Relaxed surfaces of SrZn3Ti4O12 (Im-3)

Miller indices refer to the conventional cell with roughly a = 7.5 Å. A slab's termination, or an adsorbate's site, needn't be the most stable one. Unless it was free, the lattice is the bulk crystal's, which may come from another functional.

A (211) slab (48 O, 4 Sr, 16 Ti and 12 Zn atoms), relaxed in r2SCAN with the first 29 atoms held:
80
Lattice="6.4687 0 0 0 10.5633 0 0 0 27.2429" pbc="T T F"
O 0.05 9.581 11.53
O 5.967 6.879 11.814
O 0.501 4.299 12.168
O 2.658 2.58 12.452
O 0.05 1.597 12.593
Sr 2.156 0 12.806
Ti 5.391 0 12.806
Zn 2.156 5.282 12.806
Ti 5.391 5.282 12.806
O 4.262 8.966 13.019
O 1.655 7.984 13.161
O 3.811 6.264 13.444
O 4.814 3.685 13.799
O 4.262 0.983 14.083
Zn 0 2.641 14.331
Ti 3.234 2.641 14.331
Zn 0 7.922 14.331
Ti 3.234 7.922 14.331
O 0.05 9.949 14.295
O 6.419 5.896 14.366
O 2.206 4.299 14.579
O 1.655 1.597 14.863
O 2.658 9.581 15.217
O 4.814 7.861 15.501
O 2.206 6.879 15.643
Ti 1.078 0 15.855
Zn 4.312 0 15.855
Ti 1.078 5.282 15.855
Sr 4.312 5.282 15.855
O 3.495 8.157 7.029
Zn 1.859 7.441 7.452
O 0.455 3.308 7.673
O 0.057 7.645 7.823
O 6.325 0.766 8.166
Ti 4.816 8.059 8.198
Ti 5.552 2.349 8.338
Zn 2.093 2.591 8.272
O 2.151 5.741 8.281
O 3.565 1.4 8.51
O 4.348 4.041 8.516
Sr 0.025 5.236 9.368
O 4.742 9.478 9.384
Ti 3.285 5.133 9.499
O 4.413 6.773 9.476
Ti 3.306 0.121 9.844
Zn 0.034 10.499 9.829
O 2.062 3.655 10.007
O 5.956 2.624 10.171
O 1.693 0.959 10.423
O 2.509 8.971 10.622
O 2.049 6.303 11.018
Zn 4.297 7.92 11.184
O 4.247 0.69 11.311
Ti 1.087 2.691 11.284
O 4.372 4.703 11.294
Zn 4.351 2.76 11.379
Ti 1.157 7.826 11.429
O 6.462 3.681 16.073
O 3.824 2.682 16.242
O 5.969 0.926 16.548
O 0.675 8.992 16.994
Zn 1.992 2.691 17.115
Zn 2.45 8.128 17.183
O 2.303 4.674 17.269
O 6.44 6.162 17.258
O 2.073 0.72 17.425
Ti 5.414 2.562 17.554
O 4.158 9.438 17.561
Ti 5.571 7.863 17.651
O 3.713 6.896 18.067
O 0.523 2.752 18.456
Ti 3.361 0.165 18.64
O 4.747 4.25 18.55
Ti 3.17 5.297 18.774
O 4.642 1.453 18.89
Zn 0.198 4.81 18.852
Sr 0.24 10.539 19.223
O 5.951 8.222 19.252
O 1.773 5.233 19.836
O 2.463 10.183 19.976

A (100) slab (36 O, 3 Sr, 12 Ti and 9 Zn atoms), relaxed in r2SCAN with the first 24 atoms held:
60
Lattice="7.4694 0 0 0 7.4694 0 0 0 26.6041" pbc="T T F"
Ti 1.867 1.867 11.435
Ti 5.602 1.867 11.435
Ti 1.867 5.602 11.435
Ti 5.602 5.602 11.435
O 3.735 2.345 11.826
O 3.735 5.125 11.826
O 2.258 0 11.912
O 5.211 0 11.912
Sr 0 0 13.302
Zn 3.735 0 13.302
O 1.39 2.258 13.302
O 6.08 2.258 13.302
Zn 0 3.735 13.302
Zn 3.735 3.735 13.302
O 1.39 5.211 13.302
O 6.08 5.211 13.302
O 2.258 0 14.692
O 5.211 0 14.692
O 3.735 2.345 14.778
O 3.735 5.125 14.778
Ti 1.867 1.867 15.169
Ti 5.602 1.867 15.169
Ti 1.867 5.602 15.169
Ti 5.602 5.602 15.169
O 5.232 3.735 7.319
O 0.011 1.272 7.501
O 0.011 6.198 7.501
Ti 6.258 2.298 8.081
Ti 6.258 5.171 8.081
Zn 1.076 0 8.621
O 7.382 3.735 8.568
Sr 3.454 3.735 9.262
O 5.16 1.558 9.428
O 5.16 5.911 9.428
O 2.298 1.379 9.583
O 2.298 6.09 9.583
Zn 3.773 0 9.694
Zn 0.021 3.735 10.404
O 1.751 3.735 10.996
O 5.707 3.735 10.967
O 7.439 1.605 11.086
O 7.439 5.864 11.086
O 7.439 1.605 15.518
O 7.439 5.864 15.518
O 1.751 3.735 15.608
O 5.707 3.735 15.637
Zn 0.021 3.735 16.2
Zn 3.773 0 16.91
O 2.298 1.379 17.021
O 2.298 6.09 17.021
O 5.16 1.558 17.176
O 5.16 5.911 17.176
Sr 3.454 3.735 17.342
Zn 1.076 0 17.983
O 7.382 3.735 18.036
Ti 6.258 2.298 18.523
Ti 6.258 5.171 18.523
O 0.011 1.272 19.103
O 0.011 6.198 19.103
O 5.232 3.735 19.285

A (110) slab (24 O, 2 Sr, 8 Ti and 6 Zn atoms), relaxed in r2SCAN with the first 16 atoms held:
40
Lattice="6.4687 0 0 -2.1562 6.0987 0 0 0 25.3492" pbc="T T F"
Ti 1.078 1.525 11.324
Zn 4.312 1.525 11.324
O 1.655 3.404 11.262
Zn 0 4.574 11.324
Ti 3.234 4.574 11.324
O -1.655 5.744 11.385
O -0.501 2.057 12.368
O 2.206 5.886 12.368
O 2.106 1.277 12.982
O 3.811 3.687 12.982
O -0.05 4.609 13.35
Sr 0 0 13.964
Ti 3.234 0 13.964
Ti -1.078 3.049 13.964
Zn 2.156 3.049 13.964
O 4.362 1.489 14.579
O 1.787 0.606 7.805
O 4.337 4.212 7.805
O 4.411 1.455 8.156
Sr 2.213 3.009 8.567
Zn -2.122 6.074 8.579
Ti 3.185 0.099 8.778
Ti 5.28 3.063 8.778
O 0.238 4.405 9.093
O 0.182 1.743 9.642
O 2.73 5.346 9.642
O 2.707 0.964 10.33
O 4.306 3.225 10.33
O 0.556 2.394 14.928
O 2.241 4.777 14.928
O 2.153 0.207 15.547
O 4.835 4 15.547
Zn 4.394 1.467 16.604
Ti 1.008 1.718 16.59
Zn -0.027 4.593 16.6
Ti 3.028 4.575 16.59
O 6.083 0.272 16.676
O 2.791 2.6 16.897
O -0.043 2.801 17.473
O 1.657 5.205 17.473

A (310) slab (60 O, 5 Sr, 20 Ti and 15 Zn atoms), relaxed in r2SCAN with the first 40 atoms held:
100
Lattice="7.4694 0 0 -3.7347 11.8101 0 0 0 28.8306" pbc="T T F"
O 0 0.22 12.259
O -1.476 8.13 12.424
O 1.476 8.13 12.424
O 3.735 4.065 12.534
O 2.345 1.648 12.644
O 5.125 1.648 12.644
Ti 1.867 3.543 12.864
Ti 5.602 3.543 12.864
Zn 0 9.448 12.864
Sr 3.735 9.448 12.864
O -1.39 5.438 13.083
O 1.39 5.438 13.083
O 0 3.021 13.193
O -1.476 10.767 13.303
O 1.476 10.767 13.303
O 3.735 6.866 13.468
Zn 0 1.181 14.045
Zn 3.735 1.181 14.045
Ti -1.867 7.086 14.045
Ti 1.867 7.086 14.045
O 0 7.306 14.621
O 2.258 3.406 14.786
O 5.211 3.406 14.786
O 3.735 11.151 14.896
O -2.345 8.734 15.006
O 2.345 8.734 15.006
Sr 0 4.724 15.226
Zn 3.735 4.724 15.226
Ti -1.867 10.629 15.226
Ti 1.867 10.629 15.226
O 2.345 0.714 15.445
O 5.125 0.714 15.445
O 0 10.107 15.555
O 2.258 6.043 15.665
O 5.211 6.043 15.665
O 0 2.142 15.83
Ti 1.867 2.362 16.407
Ti 5.602 2.362 16.407
Zn 0 8.267 16.407
Zn 3.735 8.267 16.407
O 2.143 5.732 7.818
O 5.326 5.732 7.818
Sr 0 7.254 7.928
Zn 3.735 6.965 8.13
O -2.25 8.314 8.499
O 2.25 8.314 8.499
O 0 4.255 8.958
Ti 1.782 4.927 9.356
Ti 5.687 4.927 9.356
O 3.735 4.705 9.775
Zn 3.735 11.356 9.779
O 1.393 1.013 10.037
O 6.076 1.013 10.037
O 0 8.62 10.066
Ti -1.902 8.418 10.229
Ti 1.902 8.418 10.229
Zn 0 2.529 10.321
O -1.405 6.382 10.346
O 1.405 6.382 10.346
Sr 3.735 2.326 10.464
O -2.365 10.205 10.704
O 2.365 10.205 10.704
O 3.735 7.722 10.797
O 1.575 3.605 11.013
O 5.894 3.605 11.013
O 0 11.7 11.186
Zn 3.735 5.901 11.547
Ti 1.904 0.063 11.569
Ti 5.565 0.063 11.569
Zn 0 6.315 11.765
O 3.735 2.497 17.093
Zn 0 0.106 17.173
O -2.303 10.465 17.227
O 2.303 10.465 17.227
O 1.407 4.036 17.385
O 6.062 4.036 17.385
Ti 1.947 5.945 17.444
Ti 5.523 5.945 17.444
O 0 6.329 17.444
Sr 0 11.787 17.652
O -2.269 7.762 17.786
O 2.269 7.762 17.786
O 1.431 1.265 18.045
O 6.039 1.265 18.045
O 3.735 5.336 18.123
O 0 9.244 18.403
Ti -1.929 9.495 18.712
Ti 1.929 9.495 18.712
Zn 3.735 3.485 18.837
Zn 0 3.619 18.783
O 3.735 9.222 19.507
Ti 1.785 1.412 19.841
Ti 5.684 1.412 19.841
O 3.735 1.488 19.834
O -1.751 11.007 19.805
O 1.751 11.007 19.805
O 1.631 3.176 19.901
O 5.838 3.176 19.901
Zn 3.735 10.917 20.39
O 0 1.003 20.606
